Relaxed structures from a DFT study of these cases:
- tetrakis(dimethylamido)hafnium adsorbed on a full inhibitor layer of ethanethiol (bound by EtSH → C2H5S* + ½ H2; 6.1 per nm²) on bare W(110)
- the reaction Hf(NMe2)4 → C8H23HfN4* + H* (by C-H scission; Hf(NMe2)4 = tetrakis(dimethylamido)hafnium) at a full inhibitor layer of ethanethiol (bound by EtSH → C2H5S* + ½ H2; 6.1 per nm²) on bare W(110)
- the reaction Hf(NMe2)4 → Hf(NMe2)3* + NMe2* (Hf(NMe2)4 = tetrakis(dimethylamido)hafnium) at a full inhibitor layer of ethanethiol (bound by EtSH → C2H5S* + ½ H2; 6.1 per nm²) on bare W(110)
- the reaction [C2H5S]* + Hf(NMe2)4 → NMe2* + [C2H5S]Hf(NMe2)3 (Hf(NMe2)4 = tetrakis(dimethylamido)hafnium) at a full inhibitor layer of ethanethiol (bound by EtSH → C2H5S* + ½ H2; 6.1 per nm²) on bare W(110)
- tetrakis(dimethylamido)hafnium adsorbed on a full inhibitor layer of ethanethiol (bound by EtSH → C2H5S* + ½ H2; 6.1 per nm²), less one molecule per cell, on bare W(110)
- the reaction Hf(NMe2)4 → C8H23HfN4* + H* (by C-H scission; Hf(NMe2)4 = tetrakis(dimethylamido)hafnium) at a full inhibitor layer of ethanethiol (bound by EtSH → C2H5S* + ½ H2; 6.1 per nm²), less one molecule per cell, on bare W(110)
- the reaction [C2H5S]* + Hf(NMe2)4 → NMe2* + [C2H5S]Hf(NMe2)3 (Hf(NMe2)4 = tetrakis(dimethylamido)hafnium) at a full inhibitor layer of ethanethiol (bound by EtSH → C2H5S* + ½ H2; 6.1 per nm²), less one molecule per cell, on bare W(110)
- the reaction Hf(NMe2)4 → Hf(NMe2)3* + NMe2* (Hf(NMe2)4 = tetrakis(dimethylamido)hafnium) at a full inhibitor layer of ethanethiol (bound by EtSH → C2H5S* + ½ H2; 6.1 per nm²), less one molecule per cell, on bare W(110)

They can include metastable forms and reference structures, such as a clean host or a free molecule. Learned potentials proposed many of the starting structures, and made any amorphous part.

A slab (C24H64HfN4S8W84), relaxed in r2SCAN+rVV10 with the first 42 atoms held:
185
Lattice="12.9382 0 0 -5.9863 11.47 0 0 0 32.5" pbc="T T F"
W 3.862 0.273 6
W 11.586 0.819 6
W 6.373 1.365 6
W 1.159 1.912 6
W 8.883 2.458 6
W 3.669 3.004 6
W -1.545 3.55 6
W 6.179 4.096 6
W 0.965 4.643 6
W 8.69 5.189 6
W 3.476 5.735 6
W -1.738 6.281 6
W 5.986 6.827 6
W 0.772 7.374 6
W 8.497 7.92 6
W 3.283 8.466 6
W -1.931 9.012 6
W 5.793 9.558 6
W 0.579 10.104 6
W -4.635 10.651 6
W 3.09 11.197 6
W 0 0 8.235
W 7.724 0.546 8.235
W 2.51 1.092 8.235
W 10.235 1.639 8.235
W 5.021 2.185 8.235
W -0.193 2.731 8.235
W 7.531 3.277 8.235
W 2.317 3.823 8.235
W 10.042 4.37 8.235
W 4.828 4.916 8.235
W -0.386 5.462 8.235
W 7.338 6.008 8.235
W 2.124 6.554 8.235
W -3.09 7.101 8.235
W 4.635 7.647 8.235
W -0.579 8.193 8.235
W 7.145 8.739 8.235
W 1.931 9.285 8.235
W -3.283 9.832 8.235
W 4.441 10.378 8.235
W -0.772 10.924 8.235
W 6.184 4.075 10.428
W 0.763 7.386 10.447
W 3.86 0.276 10.47
W 11.593 0.82 10.466
W 6.37 1.366 10.479
W 1.151 1.937 10.463
W 8.88 2.447 10.472
W 3.671 3.008 10.49
W -1.556 3.547 10.464
W 0.975 4.637 10.482
W 8.697 5.196 10.491
W 3.473 5.726 10.463
W -1.729 6.271 10.453
W 5.991 6.838 10.499
W 8.491 7.911 10.483
W 3.289 8.454 10.466
W -1.938 9.006 10.477
W 5.776 9.556 10.467
W 0.597 10.102 10.451
W -4.643 10.644 10.483
W 3.085 11.197 10.474
W 0.032 0.016 12.645
W 2.481 1.065 12.624
W 10.046 4.353 12.627
W 4.835 4.866 12.64
W -0.429 5.461 12.628
W 7.29 5.924 12.641
W 2.097 6.594 12.606
W -0.591 8.233 12.636
W -3.29 9.831 12.617
W 4.447 10.347 12.634
W -0.796 10.876 12.621
W 7.745 0.526 12.683
W 10.263 1.637 12.656
W 5.055 2.212 12.678
W -0.165 2.734 12.701
W 7.516 3.227 12.674
W -3.076 7.086 12.746
W 4.612 7.618 12.671
W 1.916 9.297 12.697
W 2.298 3.857 12.75
W 7.119 8.745 12.76
S 4.128 0.702 14.37
S 3.623 5.967 14.375
S 8.144 7.324 14.407
S 9.127 2.866 14.474
S -1.242 6.786 14.547
S 5.988 10.174 14.546
S 1.482 10.625 14.736
S 1.165 2.921 14.767
H 9.4 0.324 15.633
H 10.276 4.762 15.552
H 0.577 0.199 15.726
H 11.864 0.807 15.664
H 1.225 5.158 15.732
H 0.701 7.559 15.711
H -0.561 8.787 15.776
H -2.779 8.93 15.819
H -4.288 9.837 15.808
C 9.687 3.927 15.939
H -0.358 4.411 15.904
C -0.357 7.724 15.926
C 6.483 11.401 15.892
C 0.711 4.236 16.007
H 3.464 10.065 15.994
C 2.825 10.945 15.984
H 5.76 2.526 16.074
H 4.091 3.082 16.119
H 4.679 8.122 16.088
C 4.301 0.944 16.207
C 3.976 6.091 16.207
C 8.406 7.731 16.192
H 4.955 5.619 16.308
C -3.754 9.023 16.302
H 11.343 2.645 16.399
H 8.754 4.313 16.357
H 5.004 0.167 16.517
C 4.782 2.341 16.527
H 2.968 7.972 16.504
H 3.308 0.733 16.612
H 8.937 6.874 16.613
H 7.406 7.793 16.626
H 3.225 5.476 16.707
C 3.956 7.53 16.657
C 10.471 3.067 16.902
H 7.495 0.604 17.274
H 9.867 2.242 17.285
C -0.775 7.228 17.294
C 6.223 10.846 17.276
C 2.177 11.211 17.329
C 1.083 3.739 17.39
H -0.604 6.155 17.397
H -3.6 9.293 17.351
H 5.171 10.591 17.411
H 2.153 3.525 17.46
H -1.831 7.421 17.487
H 6.817 9.952 17.473
H 4.856 2.48 17.613
H 0.555 2.812 17.629
H 6.742 5.314 17.591
H 4.206 7.608 17.72
H 1.585 10.353 17.66
H 7.523 2.973 17.843
H 10.828 3.658 17.752
H 12.476 0.125 18.03
H -0.195 7.74 18.069
H 2.931 11.418 18.097
H 0.834 4.478 18.159
C 6.812 5.427 18.686
H 2.686 1.392 18.849
H 4.932 0.252 18.94
C 7.62 3.195 18.917
H 7.799 5.872 18.894
H 6.049 6.144 19.001
H 8.648 3.548 19.09
H 3.554 4.837 19.1
N 6.644 4.165 19.364
H 7.512 2.246 19.455
H 3.402 6.485 19.72
C 2.86 1.703 19.891
C 4.974 0.594 19.986
H 2.331 2.646 20.047
C 3.245 5.427 19.978
H 2.163 5.271 20.103
N 4.269 1.844 20.183
H 6.03 0.69 20.26
H 2.388 0.945 20.536
H -1.436 11.262 20.61
Hf 5.285 3.533 20.748
N 3.997 5.035 21.153
H 8.055 4.189 21.954
H 3.824 6.876 22.172
C 3.642 5.802 22.323
N 6.363 3.033 22.398
H 2.578 5.687 22.575
H 8.415 2.644 22.747
C 7.703 3.483 22.709
H 4.886 1.714 23.102
H 4.232 5.475 23.18
H 6.546 1.192 23.432
C 5.884 2.069 23.37
H 7.745 3.985 23.687
H 5.828 2.504 24.379

A slab (C16H40S8W84), relaxed in r2SCAN+rVV10 with the first 42 atoms held:
148
Lattice="12.9382 0 0 -5.9863 11.47 0 0 0 25" pbc="T T F"
W 3.862 0.273 6
W 11.586 0.819 6
W 6.373 1.365 6
W 1.159 1.912 6
W 8.883 2.458 6
W 3.669 3.004 6
W -1.545 3.55 6
W 6.179 4.096 6
W 0.965 4.643 6
W 8.69 5.189 6
W 3.476 5.735 6
W -1.738 6.281 6
W 5.986 6.827 6
W 0.772 7.374 6
W 8.497 7.92 6
W 3.283 8.466 6
W -1.931 9.012 6
W 5.793 9.558 6
W 0.579 10.104 6
W -4.635 10.651 6
W 3.09 11.197 6
W 0 0 8.235
W 7.724 0.546 8.235
W 2.51 1.092 8.235
W 10.235 1.639 8.235
W 5.021 2.185 8.235
W -0.193 2.731 8.235
W 7.531 3.277 8.235
W 2.317 3.823 8.235
W 10.042 4.37 8.235
W 4.828 4.916 8.235
W -0.386 5.462 8.235
W 7.338 6.008 8.235
W 2.124 6.554 8.235
W -3.09 7.101 8.235
W 4.635 7.647 8.235
W -0.579 8.193 8.235
W 7.145 8.739 8.235
W 1.931 9.285 8.235
W -3.283 9.832 8.235
W 4.441 10.378 8.235
W -0.772 10.924 8.235
W 6.182 4.075 10.428
W 3.861 0.275 10.472
W 11.593 0.821 10.465
W 6.37 1.366 10.478
W 1.152 1.935 10.463
W 8.88 2.447 10.471
W 3.671 3.007 10.487
W -1.555 3.547 10.464
W 0.975 4.637 10.481
W 8.697 5.196 10.491
W 3.473 5.728 10.464
W -1.728 6.271 10.454
W 5.99 6.837 10.497
W 0.765 7.385 10.451
W 8.49 7.911 10.482
W 3.288 8.454 10.466
W -1.936 9.005 10.478
W 5.776 9.558 10.465
W 0.597 10.102 10.453
W -4.643 10.645 10.481
W 3.084 11.198 10.474
W 0.034 0.015 12.643
W 2.484 1.059 12.627
W 10.044 4.353 12.629
W 4.825 4.868 12.643
W -0.427 5.459 12.629
W 7.289 5.924 12.637
W 2.103 6.59 12.616
W -0.589 8.232 12.638
W -3.29 9.829 12.614
W 4.447 10.35 12.634
W -0.798 10.877 12.625
W 7.745 0.529 12.682
W 10.263 1.638 12.653
W 5.053 2.216 12.676
W -0.165 2.733 12.701
W 7.516 3.228 12.672
W 2.294 3.849 12.737
W -3.075 7.082 12.745
W 4.616 7.623 12.668
W 1.917 9.298 12.698
W 7.117 8.746 12.755
S 4.136 0.715 14.378
S 3.665 6.011 14.391
S 8.142 7.327 14.403
S 9.122 2.872 14.472
S -1.247 6.778 14.547
S 5.987 10.189 14.548
S 1.481 10.631 14.735
S 1.174 2.922 14.764
H 9.427 0.306 15.604
H 10.229 4.762 15.594
H 0.562 0.228 15.728
H 11.849 0.834 15.656
H 1.233 5.158 15.731
H 0.696 7.557 15.707
H -0.565 8.786 15.764
H -2.785 8.945 15.804
H -4.293 9.853 15.788
H -0.343 4.395 15.929
C -0.362 7.725 15.921
C 6.468 11.428 15.89
H 5.897 2.46 16.032
C 9.608 3.939 15.959
C 0.731 4.231 16.014
H 3.435 10.059 16.023
C 2.825 10.958 15.979
H 4.275 3.14 16.058
H 4.626 8.212 16.144
C 4.322 0.994 16.212
C 4.058 6.14 16.216
C 8.401 7.748 16.185
H 8.652 4.34 16.303
H 5.075 5.748 16.284
C -3.759 9.042 16.287
C 4.908 2.361 16.487
H 2.921 7.946 16.52
H 4.964 0.179 16.552
H 3.315 0.875 16.617
H 11.224 2.661 16.576
H 8.932 6.896 16.614
H 7.4 7.816 16.615
H 3.371 5.459 16.722
C 3.932 7.566 16.689
C 10.316 3.099 16.997
H 7.556 0.718 17.237
C -0.783 7.234 17.289
H -3.604 9.318 17.334
C 6.206 10.875 17.273
C 2.183 11.286 17.312
H 9.68 2.286 17.353
H 2.199 3.529 17.444
C 1.128 3.742 17.393
H -0.608 6.163 17.399
H 5.156 10.609 17.403
H -1.84 7.425 17.476
H 6.807 9.987 17.476
H 4.995 2.526 17.566
H 0.601 2.818 17.645
H 1.537 10.472 17.651
H 4.152 7.641 17.758
H 10.608 3.711 17.857
H 12.446 0.158 18.027
H -0.209 7.753 18.064
H 2.942 11.457 18.083
H 0.893 4.485 18.162

A slab (C24H64HfN4S8W84), relaxed in r2SCAN+rVV10 with the first 42 atoms held:
185
Lattice="12.9382 0 0 -5.9863 11.47 0 0 0 32.5" pbc="T T F"
W 3.862 0.273 6
W 11.586 0.819 6
W 6.373 1.365 6
W 1.159 1.912 6
W 8.883 2.458 6
W 3.669 3.004 6
W -1.545 3.55 6
W 6.179 4.096 6
W 0.965 4.643 6
W 8.69 5.189 6
W 3.476 5.735 6
W -1.738 6.281 6
W 5.986 6.827 6
W 0.772 7.374 6
W 8.497 7.92 6
W 3.283 8.466 6
W -1.931 9.012 6
W 5.793 9.558 6
W 0.579 10.104 6
W -4.635 10.651 6
W 3.09 11.197 6
W 0 0 8.235
W 7.724 0.546 8.235
W 2.51 1.092 8.235
W 10.235 1.639 8.235
W 5.021 2.185 8.235
W -0.193 2.731 8.235
W 7.531 3.277 8.235
W 2.317 3.823 8.235
W 10.042 4.37 8.235
W 4.828 4.916 8.235
W -0.386 5.462 8.235
W 7.338 6.008 8.235
W 2.124 6.554 8.235
W -3.09 7.101 8.235
W 4.635 7.647 8.235
W -0.579 8.193 8.235
W 7.145 8.739 8.235
W 1.931 9.285 8.235
W -3.283 9.832 8.235
W 4.441 10.378 8.235
W -0.772 10.924 8.235
W 5.781 9.573 10.446
W 3.84 0.273 10.468
W 11.588 0.807 10.461
W 6.368 1.376 10.476
W 1.152 1.918 10.478
W 8.877 2.454 10.464
W 3.674 3.017 10.496
W -1.554 3.546 10.463
W 6.18 4.094 10.474
W 0.971 4.631 10.474
W 8.697 5.196 10.478
W 3.483 5.726 10.477
W -1.729 6.28 10.466
W 5.994 6.808 10.455
W 0.788 7.384 10.487
W 8.493 7.926 10.455
W 3.287 8.462 10.463
W -1.935 8.993 10.475
W 0.565 10.113 10.454
W -4.626 10.659 10.469
W 3.066 11.188 10.474
W 7.734 0.542 12.648
W 10.22 1.635 12.638
W 5.038 2.181 12.619
W 10.051 4.374 12.619
W 7.327 5.995 12.628
W 2.096 6.477 12.645
W 4.647 7.637 12.592
W -0.593 8.182 12.621
W 7.159 8.757 12.599
W -0.755 10.887 12.615
W 2.523 1.053 12.689
W -0.188 2.715 12.671
W 7.534 3.247 12.694
W 2.329 3.822 12.702
W -0.401 5.442 12.651
W -3.098 7.093 12.746
W 1.943 9.274 12.746
W -3.278 9.84 12.675
W 4.467 10.406 12.679
W 6.925 11.453 12.679
W 4.82 4.895 12.847
H 6.607 4.661 13.752
S 3.063 7.879 14.384
S 9.29 2.896 14.489
S -1.411 6.789 14.532
S 7.949 7.492 14.457
S 0.815 10.656 14.469
S 1.204 2.797 14.677
S 5.753 10.571 14.731
S -2.918 11.2 14.706
H 5.303 2.218 14.902
C 4.591 4.895 15.156
H 3.498 4.882 15.27
H 4.915 5.913 15.395
H -1.83 4.036 15.58
H 10.237 0.697 15.722
H 3.723 2.483 15.707
H 0.241 4.767 15.709
H 0.018 8.34 15.741
H 11.907 1.264 15.785
C 4.804 2.614 15.838
H -1.676 8.835 15.765
H -4.756 10.09 15.84
H 1.124 0.387 15.943
H 7.084 1.099 15.857
C -0.999 7.993 15.924
C 11.258 0.405 15.965
C 10.153 3.675 15.964
H 9.322 5.649 15.964
H 6.193 7.715 16.009
C -4.195 11 16.04
C 7.238 0.041 16.068
C 0.967 4.029 16.055
N 5.198 3.971 16.102
C 7.154 7.212 16.12
H 1.927 4.524 16.184
H 6.994 6.139 16.21
C 2.982 8.242 16.212
H 2.318 11.343 16.23
H 2.456 9.192 16.28
H 1.329 6.9 16.493
H 4.02 8.394 16.515
H 5.137 1.923 16.633
H 10.334 2.84 16.641
C 9.32 4.76 16.592
H 8.282 4.437 16.717
H -3.917 7.993 16.895
H -0.675 11.009 16.879
H 2.871 6.221 16.959
C 2.281 7.137 16.962
H 8.305 2.212 17.224
H -0.363 2.748 17.197
C 8.006 7.792 17.239
C 0.371 11 17.189
C 0.556 3.321 17.329
C -1.158 7.34 17.282
H -0.575 6.421 17.359
C -3.499 10.992 17.383
C 5.39 11.341 17.379
H 3.081 0.429 17.508
H -2.197 7.089 17.484
H 0.631 9.976 17.469
H -2.831 10.134 17.492
H 4.708 10.502 17.543
H 9.712 5.022 17.579
H 7.6 8.737 17.6
H 6.403 10.994 17.59
H 1.342 2.638 17.663
H 4.594 6.73 17.83
H 2.098 7.431 18
H 6.457 0.166 18.074
H 11.129 0.649 18.109
H 0.385 4.049 18.128
Hf 5.612 3.985 18.136
H 8.063 7.093 18.073
H -0.817 8.021 18.069
H -4.224 10.955 18.203
C 8.28 2.146 18.311
H 8.365 1.084 18.588
H 5.754 7.824 18.58
H 9.182 2.646 18.701
C 5.167 6.909 18.741
N 7.082 2.749 18.838
N 6.012 5.773 19.027
H 4.427 1.329 19.157
N 3.942 3.378 19.172
H 3.114 5.298 19.437
H 2.719 1.676 19.473
H 4.454 7.119 19.554
C 3.746 2.027 19.651
H 2.01 3.966 19.787
C 3.057 4.293 19.861
H 7.402 6.939 20.112
C 6.828 6.005 20.201
C 7.01 2.543 20.277
H 7.538 5.191 20.347
H 6.912 1.475 20.525
H 3.924 1.949 20.737
H 6.148 3.06 20.71
H 7.913 2.914 20.785
H 3.294 4.37 20.936
H 6.216 6.095 21.112

A slab (C24H64HfN4S8W84), relaxed in r2SCAN+rVV10 with the first 42 atoms held:
185
Lattice="12.9382 0 0 -5.9863 11.47 0 0 0 32.5" pbc="T T F"
W 3.862 0.273 6
W 11.586 0.819 6
W 6.373 1.365 6
W 1.159 1.912 6
W 8.883 2.458 6
W 3.669 3.004 6
W -1.545 3.55 6
W 6.179 4.096 6
W 0.965 4.643 6
W 8.69 5.189 6
W 3.476 5.735 6
W -1.738 6.281 6
W 5.986 6.827 6
W 0.772 7.374 6
W 8.497 7.92 6
W 3.283 8.466 6
W -1.931 9.012 6
W 5.793 9.558 6
W 0.579 10.104 6
W -4.635 10.651 6
W 3.09 11.197 6
W 0 0 8.235
W 7.724 0.546 8.235
W 2.51 1.092 8.235
W 10.235 1.639 8.235
W 5.021 2.185 8.235
W -0.193 2.731 8.235
W 7.531 3.277 8.235
W 2.317 3.823 8.235
W 10.042 4.37 8.235
W 4.828 4.916 8.235
W -0.386 5.462 8.235
W 7.338 6.008 8.235
W 2.124 6.554 8.235
W -3.09 7.101 8.235
W 4.635 7.647 8.235
W -0.579 8.193 8.235
W 7.145 8.739 8.235
W 1.931 9.285 8.235
W -3.283 9.832 8.235
W 4.441 10.378 8.235
W -0.772 10.924 8.235
W 3.842 0.275 10.469
W 11.594 0.811 10.468
W 6.371 1.372 10.474
W 1.161 1.926 10.506
W 8.882 2.458 10.46
W 3.665 3.004 10.497
W -1.547 3.548 10.467
W 6.175 4.098 10.455
W 0.962 4.617 10.473
W 8.687 5.184 10.467
W 3.478 5.711 10.486
W -1.742 6.274 10.467
W 5.992 6.82 10.464
W 0.784 7.381 10.471
W 8.484 7.922 10.458
W 3.285 8.471 10.467
W -1.93 9.003 10.455
W 5.791 9.57 10.463
W 0.571 10.121 10.458
W -4.632 10.652 10.468
W 3.072 11.192 10.473
W 7.732 0.552 12.649
W 10.219 1.65 12.623
W 5.019 2.156 12.604
W 10.053 4.378 12.626
W 2.076 6.499 12.604
W 4.629 7.68 12.6
W -0.578 8.19 12.586
W -3.278 9.802 12.65
W -0.758 10.882 12.637
W 2.533 1.036 12.694
W -0.158 2.732 12.706
W 7.52 3.269 12.67
W 4.77 4.9 12.714
W -0.392 5.441 12.662
W 7.34 6.01 12.663
W -3.085 7.088 12.652
W 7.163 8.724 12.658
W 4.464 10.41 12.684
W 6.929 11.452 12.683
W 1.945 9.287 12.75
W 2.375 3.802 12.858
H 6.518 4.649 13.714
S 9.209 2.915 14.449
S 2.987 7.823 14.392
S -1.454 6.805 14.477
S 0.824 10.712 14.501
H 4.537 5.43 14.61
S 7.624 7.418 14.679
S 5.71 10.667 14.741
S -2.945 11.101 14.692
S 1.104 2.801 14.798
C 3.742 4.6 14.797
H 4.508 1.975 14.891
H 2.924 5.242 15.118
H 5.987 2.961 15.232
H 5.376 7.411 15.523
H -5.002 10.154 15.527
H 11.701 1.44 15.607
C 4.998 2.674 15.616
H -0.129 4.732 15.562
H 0.17 8.238 15.558
H 9.457 5.718 15.737
H -1.469 8.874 15.7
H 10.128 0.667 15.802
H 7.033 1.24 15.817
C -0.857 7.98 15.818
C 11.2 0.529 15.937
H 10.89 3.734 15.915
N 4.149 3.801 15.917
C 6.303 7.01 15.928
C 0.627 4.108 16.039
H 6.222 5.92 15.973
C -4.181 10.678 16.005
C 7.21 0.197 16.065
C 9.818 3.623 16.069
H 8.277 0.07 16.249
H 1.507 4.732 16.213
C 2.812 7.633 16.23
H 1.447 0.174 16.361
H 8.067 4.853 16.374
C 9.154 4.929 16.42
H 1.756 7.441 16.418
H 5.165 2.054 16.514
H 3.383 6.739 16.486
H -3.441 8.8 16.735
H 4.391 9.011 16.684
H 2.793 9.74 16.671
H 9.643 2.84 16.812
C 3.347 8.847 16.947
H -0.703 11.195 16.893
H -0.612 2.708 17.131
C -3.566 9.823 17.094
H 7.301 3.056 17.216
C -0.972 7.353 17.191
H 6.734 8.693 17.203
C 0.348 11.152 17.187
C 0.14 3.469 17.326
H -0.363 6.45 17.267
C 6.647 7.607 17.275
C 11.543 0.171 17.372
H 3.212 1.147 17.393
H 9.427 5.222 17.439
H -2.005 7.085 17.418
H 0.585 10.113 17.425
H -2.595 10.195 17.426
H 12.617 0.036 17.507
H 7.594 7.215 17.655
H 5.061 10.725 17.692
H 0.968 3.007 17.865
H 11.223 0.971 18.047
Hf 4.209 3.931 17.996
H -0.317 4.218 17.983
H 5.865 7.372 18
H -0.632 8.056 17.958
H 3.279 8.715 18.03
H -4.224 9.789 17.967
H 6.463 0.279 18.094
C 7.296 3.064 18.306
H 1.651 5.39 18.283
H 1.789 0.924 18.411
C 2.847 1.231 18.421
H 8.118 3.712 18.639
H 7.535 2.046 18.652
N 6.027 3.513 18.817
H 2.041 7.036 18.791
N 3.004 2.574 18.922
H 3.389 0.498 19.039
N 3.632 5.639 18.955
C 2.222 5.974 19.008
H 4.289 7.47 19.79
H 5.433 6.126 19.919
C 4.374 6.385 19.949
H 1.794 5.772 20.002
H 1.351 2.515 20.235
C 2.437 2.704 20.245
C 5.995 3.392 20.266
H 6.165 2.354 20.587
H 2.595 3.707 20.645
H 5.032 3.709 20.674
H 6.77 4.016 20.735
H 2.881 1.984 20.95
H 3.999 6.183 20.966

A slab (C16H40S8W84), relaxed in r2SCAN+rVV10 with the first 42 atoms held:
148
Lattice="12.9382 0 0 -5.9863 11.47 0 0 0 25" pbc="T T F"
W 3.862 0.273 6
W 11.586 0.819 6
W 6.373 1.365 6
W 1.159 1.912 6
W 8.883 2.458 6
W 3.669 3.004 6
W -1.545 3.55 6
W 6.179 4.096 6
W 0.965 4.643 6
W 8.69 5.189 6
W 3.476 5.735 6
W -1.738 6.281 6
W 5.986 6.827 6
W 0.772 7.374 6
W 8.497 7.92 6
W 3.283 8.466 6
W -1.931 9.012 6
W 5.793 9.558 6
W 0.579 10.104 6
W -4.635 10.651 6
W 3.09 11.197 6
W 0 0 8.235
W 7.724 0.546 8.235
W 2.51 1.092 8.235
W 10.235 1.639 8.235
W 5.021 2.185 8.235
W -0.193 2.731 8.235
W 7.531 3.277 8.235
W 2.317 3.823 8.235
W 10.042 4.37 8.235
W 4.828 4.916 8.235
W -0.386 5.462 8.235
W 7.338 6.008 8.235
W 2.124 6.554 8.235
W -3.09 7.101 8.235
W 4.635 7.647 8.235
W -0.579 8.193 8.235
W 7.145 8.739 8.235
W 1.931 9.285 8.235
W -3.283 9.832 8.235
W 4.441 10.378 8.235
W -0.772 10.924 8.235
W 3.846 0.262 10.468
W 11.592 0.806 10.46
W 6.367 1.376 10.481
W 1.154 1.908 10.487
W 8.88 2.462 10.463
W 3.655 2.982 10.481
W -1.55 3.547 10.464
W 6.171 4.107 10.453
W 0.967 4.626 10.46
W 8.685 5.182 10.477
W 3.482 5.732 10.457
W -1.742 6.278 10.471
W 6.004 6.834 10.461
W 0.78 7.381 10.482
W 8.488 7.921 10.466
W 3.285 8.47 10.476
W -1.927 9.006 10.467
W 5.79 9.569 10.467
W 0.575 10.119 10.473
W -4.621 10.661 10.481
W 3.069 11.193 10.478
W 10.227 1.642 12.629
W 5.04 2.21 12.6
W 10.041 4.374 12.635
W 4.832 4.9 12.601
W 2.11 6.484 12.648
W 4.634 7.645 12.617
W -0.576 8.189 12.605
W 7.735 0.542 12.66
W -0.203 2.728 12.657
W 7.505 3.291 12.684
W 2.355 3.845 12.653
W -0.38 5.443 12.666
W 7.334 5.997 12.692
W -3.077 7.079 12.654
W 7.175 8.721 12.67
W -3.282 9.809 12.66
W 4.471 10.396 12.683
W -0.758 10.909 12.657
W 6.927 11.435 12.68
W 2.526 1.061 12.792
W 1.944 9.272 12.763
S 9.19 2.905 14.435
S 3.014 7.795 14.44
S 1.367 2.547 14.519
S -1.473 6.714 14.491
S 0.834 10.723 14.535
S 7.614 7.421 14.705
S 5.748 10.648 14.747
S -2.819 11.068 14.691
H 5.37 7.564 15.537
H 11.841 1.434 15.626
H 1.739 4.673 15.584
H 0.212 8.081 15.586
H 7.259 1.342 15.687
H -4.949 10.517 15.703
H 10.232 0.725 15.789
C -0.822 7.85 15.842
H -1.408 8.765 15.759
C 11.295 0.54 15.935
H 6.095 5.991 15.922
C 6.256 7.071 15.932
C 7.26 0.306 16.033
C 1.825 3.655 15.967
H 10.695 3.97 15.97
H 8.695 5.455 16.014
C 9.696 3.554 16.123
C -4 10.854 16.115
H 2.874 3.435 16.175
C 2.749 7.271 16.21
H 8.275 0.012 16.306
H 1.747 6.848 16.266
H 3.478 6.471 16.357
H 1.863 0.391 16.522
C 8.707 4.564 16.644
H 7.695 4.151 16.667
H -3.425 8.874 16.729
H 5.248 0.339 16.796
H 9.767 2.668 16.757
H -0.131 3.595 16.874
H 3.935 8.887 17.003
H 2.198 9.208 16.976
C 6.25 0.069 17.134
C 0.908 3.392 17.142
C -3.457 9.884 17.142
H -0.402 6.233 17.216
C -0.961 7.172 17.188
C 2.951 8.438 17.15
C 6.635 7.598 17.301
H 6.75 8.683 17.272
C 11.606 0.144 17.366
H -2.007 6.947 17.407
H 0.245 10.49 17.441
H 0.972 2.355 17.48
H -2.455 10.161 17.476
H 6.679 11.39 17.5
H 8.979 4.86 17.662
H 7.576 7.167 17.652
H 5.052 10.732 17.67
H 6.498 0.677 18.009
H 11.349 0.96 18.049
H 1.174 4.039 17.982
H 5.859 7.356 18.033
H -0.578 7.818 17.984
H -4.11 9.861 18.02
H 2.872 8.109 18.19
